Relaxed point defects in SiC (Pbam)

Each is one defect in a periodic cell, named by the atoms that it adds and removes. Nearby atoms may have rearranged, and its site needn't be the most stable one. Unless it was free, the lattice is the bulk crystal's, which may come from another functional.

One Si vacancy (C96Si95), relaxed in r2SCAN:
191
Lattice="10.1603 0 0 5.0801 0 -9.2333 0 21.3432 0" pbc="T T T"
C 11.365 0.885 -9.224
Si 14.338 0.939 -9.231
Si 6.717 4.449 -9.232
Si 11.804 4.45 -9.231
C 8.626 4.46 -9.231
C 13.705 4.452 -9.231
C 6.087 6.228 -9.232
Si 9.26 6.233 -9.232
C 11.167 6.226 -9.232
Si 14.341 6.228 -9.232
Si 6.721 1.784 -7.698
Si 11.799 1.785 -7.672
C 13.701 1.793 -7.69
C 6.08 3.568 -7.695
Si 9.276 3.582 -7.703
C 11.173 3.565 -7.693
Si 14.341 3.573 -7.692
Si 6.723 7.108 -7.693
C 8.629 7.116 -7.693
Si 11.804 7.108 -7.693
C 13.709 7.112 -7.693
C 6.076 8.886 -7.694
Si 9.266 8.895 -7.694
C 11.156 8.886 -7.694
Si 14.346 8.893 -7.694
Si 5.973 12.452 -7.695
C 9.162 12.459 -7.695
Si 11.053 12.452 -7.695
C 14.243 12.459 -7.695
C 6.61 14.232 -7.696
Si 8.515 14.237 -7.695
C 11.69 14.232 -7.696
Si 13.595 14.236 -7.696
Si 5.976 17.776 -7.696
C 9.151 17.771 -7.69
Si 11.058 17.779 -7.696
C 14.232 17.78 -7.697
C 6.622 19.555 -7.692
Si 8.506 19.559 -7.672
C 11.706 19.553 -7.696
Si 13.593 19.561 -7.699
C 8.565 1.887 -7.543
Si 4.181 0.936 -6.157
C 6.082 0.936 -6.157
Si 6.72 4.448 -6.157
Si 11.801 4.45 -6.15
C 3.546 4.451 -6.151
C 8.629 4.461 -6.151
Si 4.18 6.227 -6.153
C 6.087 6.226 -6.154
Si 9.261 6.234 -6.153
C 11.168 6.227 -6.154
C 3.549 9.734 -6.155
Si 6.723 9.733 -6.155
C 8.63 9.735 -6.155
Si 11.803 9.733 -6.155
Si 3.435 11.612 -6.156
C 6.609 11.611 -6.156
Si 8.515 11.613 -6.156
C 11.689 11.611 -6.156
C 4.071 15.117 -6.157
Si 5.978 15.116 -6.157
C 9.152 15.116 -6.155
Si 11.059 15.117 -6.157
Si 3.439 16.894 -6.159
C 6.611 16.893 -6.156
Si 8.517 16.89 -6.151
C 11.692 16.893 -6.157
C 4.068 20.401 -6.16
Si 5.973 20.403 -6.155
Si 11.063 20.397 -6.159
Si 9.279 0.927 -6.149
C 11.175 0.932 -6.144
C 9.156 20.399 -6.149
C 3.536 1.785 -4.622
Si 6.725 1.779 -4.624
C 8.615 1.786 -4.61
Si 11.806 1.779 -4.606
Si 4.183 3.565 -4.612
C 6.089 3.561 -4.616
Si 9.262 3.566 -4.617
C 11.169 3.561 -4.614
C 3.548 7.115 -4.616
Si 6.723 7.108 -4.616
C 8.628 7.116 -4.614
Si 11.804 7.108 -4.615
Si 4.186 8.894 -4.616
C 6.076 8.886 -4.616
Si 9.266 8.895 -4.615
C 11.156 8.886 -4.616
C 4.082 12.458 -4.618
Si 5.973 12.452 -4.617
C 9.162 12.459 -4.616
Si 11.053 12.452 -4.617
Si 3.435 14.235 -4.619
C 6.61 14.232 -4.618
Si 8.515 14.235 -4.616
C 11.69 14.231 -4.618
C 4.07 17.777 -4.621
Si 5.975 17.775 -4.618
C 9.15 17.779 -4.616
Si 11.055 17.775 -4.618
Si 3.432 19.557 -4.625
C 6.623 19.552 -4.619
Si 8.512 19.558 -4.613
C 11.703 19.552 -4.617
Si 4.194 0.924 -3.083
C 6.091 0.932 -3.085
Si 9.258 0.935 -3.076
C 11.157 0.936 -3.076
Si 6.719 4.448 -3.079
Si 11.799 4.447 -3.073
C 3.548 4.457 -3.077
C 8.625 4.451 -3.078
Si 4.181 6.232 -3.076
C 6.087 6.226 -3.076
Si 9.26 6.228 -3.077
C 11.167 6.226 -3.077
C 3.549 9.735 -3.078
Si 6.723 9.733 -3.077
C 8.629 9.735 -3.076
Si 11.803 9.733 -3.077
Si 3.435 11.613 -3.078
C 6.609 11.611 -3.078
Si 8.515 11.612 -3.077
C 11.689 11.611 -3.078
C 4.072 15.114 -3.081
Si 5.979 15.117 -3.079
C 9.151 15.117 -3.078
Si 11.058 15.116 -3.079
Si 3.437 16.888 -3.087
C 6.612 16.894 -3.079
Si 8.519 16.895 -3.077
C 11.691 16.892 -3.08
C 4.075 20.396 -3.09
Si 5.982 20.396 -3.077
C 9.146 20.401 -3.077
Si 11.051 20.403 -3.081
C 3.475 1.879 -1.69
Si 6.714 1.783 -1.554
Si 3.425 19.554 -1.569
Si 1.635 1.782 -1.537
C 8.617 1.791 -1.539
C 0.997 3.567 -1.535
Si 4.192 3.575 -1.522
C 6.09 3.563 -1.534
Si 9.259 3.572 -1.538
Si 1.643 7.108 -1.538
C 3.548 7.116 -1.538
Si 6.724 7.108 -1.538
C 8.628 7.113 -1.538
C 0.996 8.886 -1.539
Si 4.186 8.895 -1.539
C 6.076 8.885 -1.539
Si 9.266 8.893 -1.538
Si 0.892 12.452 -1.539
C 4.082 12.459 -1.539
Si 5.973 12.452 -1.539
C 9.162 12.459 -1.539
C 1.53 14.232 -1.54
Si 3.435 14.236 -1.54
C 6.61 14.232 -1.54
Si 8.515 14.237 -1.539
Si 0.895 17.775 -1.541
C 4.071 17.768 -1.549
Si 5.977 17.779 -1.54
C 9.151 17.78 -1.539
C 1.541 19.554 -1.545
C 6.627 19.554 -1.539
Si 8.513 19.561 -1.537
C 1.018 0.937 0.001
Si 1.643 9.733 0
C 3.549 9.736 0
Si 6.723 9.733 0
C 8.629 9.734 0.001
C 1.529 11.611 0
Si 3.435 11.613 0
C 6.609 11.611 -0.001
Si 8.515 11.612 0
Si 0.898 15.118 -0.001
C 4.071 15.118 -0.001
Si 5.978 15.118 -0.001
C 9.151 15.118 -0.001
C 1.532 16.895 -0.002
Si 3.438 16.895 -0.002
C 6.611 16.895 -0.001
Si 8.519 16.895 -0.001
C 4.13 20.221 -0.008
Si 0.906 20.405 -0.002
Si 5.965 20.413 -0.001
C 9.158 20.404 -0.001
